Relaxed crystal structures

NaAlVO4 (Cmc21), relaxed in r2SCAN:
{"group": "Cmc2_1", "cell": {"a": 2.846, "b": 9.531, "c": 9.729}, "sites": [["Na", "4a", 0, 0.3858, 0.25], ["V", "4a", 0, 0.1302, 0.0717], ["Al", "4a", 0, 0.1422, 0.4272], ["O", "4a", 0, 0.0761, 0.2416], ["O", "4a", 0, 0.5039, 0.4888], ["O", "4a", 0, 0.2332, 0.6003], ["O", "4a", 0, 0.2382, 0.8941]]}

NaAlVO4 (Cmc21), relaxed in PBEsol:
{"group": "Cmc2_1", "cell": {"a": 2.818, "b": 9.546, "c": 9.756}, "sites": [["Na", "4a", 0, 0.3853, 0.25], ["V", "4a", 0, 0.1294, 0.0717], ["Al", "4a", 0, 0.1419, 0.4279], ["O", "4a", 0, 0.0771, 0.2413], ["O", "4a", 0, 0.5038, 0.4888], ["O", "4a", 0, 0.2327, 0.601], ["O", "4a", 0, 0.2373, 0.8944]]}

NaCuV2O6 (Immm), relaxed in r2SCAN:
{"group": "Immm", "cell": {"a": 7.357, "b": 7.266, "c": 7.148}, "sites": [["Na", "2a", 0, 0, 0], ["Na", "2b", 0, 0.5, 0.5], ["Cu", "2c", 0.5, 0.5, 0], ["Cu", "2d", 0.5, 0, 0.5], ["V", "8k", 0.25, 0.25, 0.25], ["O", "8l", 0, 0.3132, 0.202], ["O", "8m", 0.182, 0, 0.3002], ["O", "8n", 0.2751, 0.2, 0]]}

NaNiV2O6 (Immm), relaxed in r2SCAN:
{"group": "Immm", "cell": {"a": 7.32, "b": 7.329, "c": 7.172}, "sites": [["Na", "2a", 0, 0, 0], ["Na", "2b", 0, 0.5, 0.5], ["Ni", "2c", 0.5, 0.5, 0], ["Ni", "2d", 0.5, 0, 0.5], ["V", "8k", 0.25, 0.25, 0.25], ["O", "8l", 0, 0.3102, 0.1995], ["O", "8m", 0.1854, 0, 0.3012], ["O", "8n", 0.2812, 0.2036, 0]]}

NaCuV2O6 (I222), relaxed in r2SCAN:
{"group": "I222", "cell": {"a": 7.718, "b": 7.282, "c": 7.074}, "sites": [["Na", "2a", 0, 0, 0], ["Na", "2b", 0.5, 0, 0], ["Cu", "2c", 0, 0, 0.5], ["Cu", "2d", 0, 0.5, 0], ["V", "8k", 0.284, 0.2562, 0.2555], ["O", "8k", -0.0079, 0.3133, 0.2022], ["O", "8k", 0.1791, -0.0051, 0.2999], ["O", "8k", 0.2729, 0.1978, 0.0001]]}

NaCuV2O6 (I222), relaxed in PBEsol:
{"group": "I222", "cell": {"a": 7.69, "b": 7.234, "c": 7.066}, "sites": [["Na", "2a", 0, 0, 0], ["Na", "2b", 0.5, 0, 0], ["Cu", "2c", 0, 0, 0.5], ["Cu", "2d", 0, 0.5, 0], ["V", "8k", 0.2833, 0.2551, 0.2557], ["O", "8k", -0.0068, 0.3138, 0.2018], ["O", "8k", 0.1792, -0.0043, 0.3008], ["O", "8k", 0.272, 0.1971, 0.0005]]}
